Relaxed structures: Im-3m Li(111) on Fddd TiGe2(001)

1 cell of Li(111) on 1 of TiGe2(001), with [1-10] along [110]; the film is strained by +2.1% and +0.9% in the plane and −0.5% along its normal. The learned potential PET-MAD placed the film on the substrate, for up to three pairs of terminations. DFT then relaxed up to 6 Å on each side of the interface, with the rest of the substrate held and the rest of the film rigid, and the same atoms of each slab alone.

The interface (12 Ge, 12 Li and 6 Ti atoms), relaxed in r2SCAN+rVV10:
30
Lattice="4.9729 0 0 2.4436 4.3312 0 0 0 35.84" pbc="T T F"
Ge 2.481 1.595 6.546
Ge 4.94 2.739 6.551
Ti 2.443 4.328 6.71
Ti 4.93 4.33 8.733
Ge 4.912 1.434 8.79
Ge 2.506 2.889 8.79
Ge 1.262 0.734 10.927
Ti 3.708 2.166 10.946
Ge 6.152 3.595 10.927
Ge 3.713 0.709 13.123
Ti 1.227 2.166 13.117
Ge 3.713 3.623 13.121
Ge 2.481 1.482 15.329
Ge 4.952 2.846 15.34
Ti 2.451 4.328 15.292
Ti 2.466 0.011 17.398
Ge 5.012 1.346 17.604
Ge 2.411 2.972 17.608
Li 3.973 2.609 19.578
Li 1.488 1.703 19.653
Li 4.393 0.025 19.838
Li 4.74 4.196 21.639
Li 2.282 2.708 22.388
Li 4.775 1.307 23.077
Li 4.73 4.214 24.495
Li 2.257 2.77 25.363
Li 4.755 1.328 26.485
Li 4.722 4.213 27.524
Li 2.243 2.771 28.173
Li 4.735 1.323 29.468

The slab of Fddd TiGe2(001) alone (12 Ge and 6 Ti atoms), relaxed in r2SCAN+rVV10:
18
Lattice="4.9729 0 0 2.4436 4.3312 0 0 0 24" pbc="T T F"
Ge 2.481 1.595 6.53
Ge 4.94 2.739 6.536
Ti 2.443 4.328 6.695
Ti 4.93 4.33 8.718
Ge 4.912 1.434 8.774
Ge 2.506 2.889 8.775
Ge 1.262 0.734 10.912
Ti 3.708 2.166 10.931
Ge 6.152 3.595 10.911
Ge 3.724 0.7 13.116
Ti 1.222 2.166 13.088
Ge 3.692 3.631 13.117
Ge 2.457 1.479 15.288
Ge 4.96 2.853 15.287
Ti 4.972 0 15.354
Ti 2.489 0 17.369
Ge 4.973 1.592 17.558
Ge 2.442 2.74 17.559

The strained slab of Im-3m Li(111) alone (12 Li atoms), relaxed in r2SCAN+rVV10:
12
Lattice="4.9729 0 0 2.4436 4.3312 0 0 0 24" pbc="T T F"
Li 4.765 4.205 6.476
Li 2.287 2.757 7.67
Li 4.782 1.31 8.358
Li 4.757 4.196 9.465
Li 2.284 2.751 10.523
Li 4.789 1.307 11.435
Li 4.768 4.195 12.516
Li 2.295 2.752 13.385
Li 4.793 1.309 14.506
Li 4.76 4.195 15.545
Li 2.28 2.753 16.194
Li 4.772 1.304 17.489
